Relaxed surfaces of ZnSnAs2 (I-42d)

Miller indices refer to the conventional cell with roughly a = 5.9 Å, c = 11.8 Å. A slab's termination, or an adsorbate's site, needn't be the most stable one. Unless it was free, the lattice is the bulk crystal's, which may come from another functional.

A (213) slab (20 As, 10 Sn and 10 Zn atoms), relaxed in r2SCAN with the first 15 atoms held:
40
Lattice="7.1979 0 0 2.3886 12.8928 0 0 0 24.8573" pbc="T T F"
Sn 4.809 7.11 10.632
As 7.15 11.406 11.006
Sn 8.408 9.11 11.177
As 1.163 0.327 11.5
Zn 4.809 11.111 11.722
As 4.873 2.369 11.893
Zn 6.02 0.218 12.267
As 1.274 4.555 12.489
Sn 2.421 2.219 12.812
As 4.762 6.514 13.186
Sn 6.02 4.219 13.357
As 8.361 8.329 13.68
Zn 2.421 6.219 13.902
As 4.873 10.37 14.073
Zn 6.02 8.219 14.447
As 5.934 10.493 6.794
As 2.4 12.365 7.393
As 3.665 1.586 8.075
Zn 6.683 8.748 8.086
Zn 3.898 10.602 8.123
Sn 7.187 12.137 8.438
Sn 1.248 1.151 8.974
As 3.684 5.445 9.015
As 7.136 3.388 9.322
Zn 4.688 3.279 9.538
As 7.304 7.209 9.755
Zn 1.528 5.073 10.001
As 3.66 9.47 10.294
As 8.332 12.529 14.686
Sn 2.371 10.227 14.982
As 2.498 1.506 15.364
Zn 7.279 1.455 15.543
As 6.159 3.584 15.912
Sn 5.998 11.985 15.961
Zn 3.767 3.435 16.089
As 2.542 5.487 16.303
As 6.645 7.79 16.797
Sn 3.647 7.729 17.142
As 8.612 9.238 17.413
Sn 7.416 5.294 17.657

A (213) slab (20 As, 10 Sn and 10 Zn atoms), relaxed in r2SCAN with the first 15 atoms held:
40
Lattice="7.1979 0 0 2.3886 12.8928 0 0 0 24.8573" pbc="T T F"
Sn 4.809 7.11 10.632
As 7.15 11.406 11.006
Sn 8.408 9.11 11.177
As 1.163 0.327 11.5
Zn 4.809 11.111 11.722
As 4.873 2.369 11.893
Zn 6.02 0.218 12.267
As 1.274 4.555 12.489
Sn 2.421 2.219 12.812
As 4.762 6.514 13.186
Sn 6.02 4.219 13.357
As 8.361 8.329 13.68
Zn 2.421 6.219 13.902
As 4.873 10.37 14.073
Zn 6.02 8.219 14.447
As 5.949 10.505 6.791
As 2.412 12.365 7.397
As 3.668 1.593 8.079
Zn 6.693 8.756 8.082
Zn 3.915 10.599 8.123
Sn 7.198 12.147 8.44
Sn 1.25 1.158 8.976
As 3.685 5.438 9.019
As 7.144 3.4 9.292
Zn 4.71 3.277 9.545
As 7.304 7.212 9.75
Zn 1.527 5.078 10.001
As 3.662 9.469 10.293
As 8.334 12.534 14.681
Sn 2.37 10.23 14.98
As 2.486 1.516 15.367
Zn 7.271 1.464 15.545
As 6.143 3.585 15.909
Sn 5.996 12.002 15.943
Zn 3.754 3.45 16.083
As 2.527 5.495 16.304
As 6.6 7.861 16.845
Sn 3.619 7.764 17.094
As 8.591 9.256 17.4
Sn 7.385 5.346 17.609

A (101) slab (48 As, 24 Sn and 24 Zn atoms), relaxed in r2SCAN:
96
Lattice="11.7279 0 0 5.864 13.1474 0 0 0 30.0252" pbc="T T F"
As 0.968 1.634 7.214
As 6.832 1.634 7.214
As 10.935 13.137 7.892
As 16.799 13.137 7.892
Zn 6.242 3.781 8.195
Zn 12.106 3.781 8.195
As 7.331 6.073 8.278
As 13.195 6.073 8.278
Zn 8.872 8.157 8.28
Zn 14.736 8.157 8.28
Sn 2.995 1.406 8.968
Sn 8.859 1.406 8.968
Sn 5.511 7.87 9.053
Sn 11.375 7.87 9.053
As 7.352 9.697 9.57
As 13.216 9.697 9.57
As 4.411 3.482 9.755
As 10.275 3.482 9.755
Sn 6.006 11.988 10.144
Sn 11.87 11.988 10.144
Sn 2.801 5.399 10.494
Sn 8.665 5.399 10.494
As 1.625 0.752 11.124
As 7.489 0.752 11.124
As 4.367 7.29 11.336
As 10.231 7.29 11.336
Zn 5.868 2.601 11.604
Zn 11.732 2.601 11.604
Zn 8.714 9.207 11.619
Zn 14.578 9.207 11.619
As 10.18 11.185 12.096
As 16.044 11.185 12.096
As 7.129 4.565 12.418
As 12.992 4.565 12.418
Zn 8.894 13.112 12.946
Zn 14.758 13.112 12.946
Zn 5.86 6.557 13.115
Zn 11.724 6.557 13.115
As 4.452 1.892 13.494
As 10.316 1.892 13.494
As 7.34 8.467 13.552
As 13.204 8.467 13.552
Sn 5.822 10.494 14.178
Sn 11.686 10.494 14.178
Sn 2.987 3.919 14.302
Sn 8.851 3.919 14.302
As 7.454 12.449 14.827
As 13.318 12.449 14.827
As 4.522 5.917 15.053
As 10.386 5.917 15.053
Sn 5.919 1.3 15.578
Sn 11.783 1.3 15.578
Sn 8.754 7.873 15.702
Sn 14.618 7.873 15.702
As 10.272 9.899 16.328
As 16.136 9.899 16.328
As 1.52 3.327 16.386
As 7.384 3.327 16.386
Zn 8.792 11.81 16.765
Zn 14.656 11.81 16.765
Zn 5.962 5.255 16.934
Zn 11.826 5.255 16.934
As 4.197 0.654 17.462
As 10.06 0.654 17.462
As 7.248 7.181 17.784
As 13.112 7.181 17.784
Zn 2.936 2.619 18.277
Zn 8.8 2.619 18.277
Zn 5.782 9.159 18.262
Zn 11.646 9.159 18.262
As 7.299 11.076 18.545
As 13.163 11.076 18.545
As 4.557 4.467 18.757
As 10.421 4.467 18.757
Sn 11.597 12.967 19.386
Sn 17.461 12.967 19.386
Sn 3.074 6.379 19.736
Sn 8.938 6.379 19.736
As 1.479 1.737 20.125
As 7.343 1.737 20.125
As 4.42 8.669 20.31
As 10.284 8.669 20.31
Sn 8.443 10.496 20.827
Sn 14.307 10.496 20.827
Sn 5.927 3.813 20.912
Sn 11.791 3.813 20.912
Zn 5.94 10.21 21.601
Zn 11.804 10.21 21.601
As 10.263 12.294 21.603
As 16.127 12.294 21.603
Zn 3.31 1.438 21.685
Zn 9.174 1.438 21.685
As 8.003 5.23 21.989
As 13.867 5.23 21.989
As 3.9 3.585 22.666
As 9.764 3.585 22.666
